Relaxed structures from a DFT study of one Rh atom on free-standing graphene with a divacancy whose 4 rim atoms are replaced by N and O in turn

They can include metastable forms and reference structures, such as a clean host or a free molecule. Learned potentials proposed many of the starting structures, and made any amorphous part.

A slab (C66N2O2Rh), relaxed in r2SCAN+rVV10:
71
Lattice="14.7285 0 0 -7.3642 12.7552 0 0 0 14" pbc="T T F"
C 4.295 6.018 6.348
C 3.067 6.738 6.348
C 3.064 2.509 6.431
C 5.526 2.479 6.443
C 0.636 2.554 6.445
C 0.628 3.938 6.391
C 3.07 3.917 6.37
C 5.527 3.894 6.4
C 7.993 3.88 6.449
C -0.606 4.646 6.414
C 1.854 4.635 6.361
C 4.304 4.608 6.364
C 6.758 4.592 6.408
C -0.617 6.046 6.41
C 1.839 6.045 6.356
C 6.749 6.001 6.387
C 9.214 6.002 6.446
C 5.522 6.711 6.361
C 7.979 6.71 6.415
C -1.853 6.753 6.444
C 0.612 6.755 6.384
C 3.057 8.147 6.368
C 5.507 8.12 6.37
C 7.968 8.11 6.423
C 0.603 8.164 6.409
C 4.291 8.839 6.378
C 6.733 8.817 6.402
C 1.834 8.862 6.404
C 4.297 10.246 6.439
C 1.836 10.276 6.447
C 9.233 0.344 6.502
C 4.258 0.372 6.513
C 6.741 0.354 6.487
C 1.838 1.798 6.505
C 4.288 1.787 6.466
C 6.759 1.767 6.47
C 9.245 1.759 6.507
O -0.578 1.891 6.487
C 8.003 2.467 6.476
C 10.491 2.451 6.521
C 12.928 2.524 6.508
C -1.824 3.92 6.467
C 10.46 3.874 6.49
C 9.222 4.585 6.461
C 11.667 4.609 6.475
C -3.067 6.028 6.46
C 10.429 6.728 6.462
C -4.306 8.146 6.48
C -1.86 8.17 6.462
C 9.185 8.835 6.475
C -3.099 8.882 6.493
C -0.632 8.875 6.451
C -5.567 10.231 6.514
C 6.726 10.201 6.455
C -3.13 10.304 6.524
C -0.642 10.288 6.478
O 7.94 10.865 6.496
C -1.884 10.997 6.509
C 0.603 10.989 6.473
C 3.073 10.968 6.472
C 5.523 10.958 6.513
C -1.871 12.412 6.502
C 0.62 12.401 6.488
C 3.103 12.383 6.516
C 11.742 0.284 6.589
C 11.755 1.737 6.555
C -4.393 11.019 6.558
C -4.38 12.472 6.588
N 1.828 0.438 6.671
N 5.533 12.318 6.675
Rh -0.003 0.007 7.652

A slab (C66N2O2Rh, net moment 2 μB), relaxed in r2SCAN+rVV10:
71
Lattice="14.7285 0 0 -7.3642 12.7552 0 0 0 14" pbc="T T F"
Rh -0.001 0 7.032
C 9.228 0.337 7.001
C 11.722 0.267 7.011
C 4.275 0.386 7.012
C 6.746 0.357 7.001
N 1.869 0.479 7.033
C 11.766 1.718 7.019
C 1.882 1.843 7.024
C 4.311 1.801 7.004
C 6.773 1.769 6.996
C 9.254 1.754 7.004
O -0.527 1.9 7.041
C 10.503 2.443 7.01
C 3.101 2.537 7.006
C 5.546 2.487 6.992
C 8.017 2.466 6.996
C 12.938 2.508 7.026
C 0.683 2.589 7.026
C -1.811 3.909 7.019
C 3.089 3.937 6.989
C 5.542 3.899 6.978
C 8.005 3.879 6.989
C 10.47 3.866 7.007
C 0.642 3.962 7.011
C -0.601 4.649 7.012
C 4.319 4.617 6.973
C 6.772 4.593 6.976
C 9.233 4.582 6.996
C 11.677 4.603 7.011
C 1.867 4.65 6.991
C -3.067 6.025 7.006
C -0.621 6.049 7
C 4.296 6.02 6.961
C 6.755 5.999 6.969
C 9.218 5.999 6.993
C 1.838 6.051 6.977
C 3.065 6.735 6.963
C 5.523 6.704 6.959
C 7.983 6.706 6.981
C 10.429 6.73 7.001
C -1.857 6.756 7.003
C 0.606 6.756 6.986
C 3.042 8.138 6.963
C 5.494 8.105 6.962
C 7.962 8.106 6.985
C -4.316 8.153 7.003
C -1.872 8.174 7.001
C 0.589 8.163 6.982
C 4.272 8.819 6.964
C 6.72 8.794 6.977
C 9.173 8.847 7
C -3.109 8.889 7.006
C -0.644 8.877 6.993
C 1.819 8.856 6.974
C -5.577 10.248 7.009
C 4.26 10.218 6.979
C 6.679 10.166 6.991
C -3.142 10.312 7.009
C -0.655 10.289 6.996
C 1.815 10.269 6.983
C 5.48 10.912 6.994
O 7.889 10.855 7.009
C -4.405 11.037 7.015
C -1.893 11.002 7.005
C 0.589 10.986 6.992
C 3.05 10.955 6.987
N 5.493 12.277 7.014
C -1.867 12.418 7.006
C 0.615 12.398 6.998
C 3.087 12.37 7
C -4.361 12.488 7.021
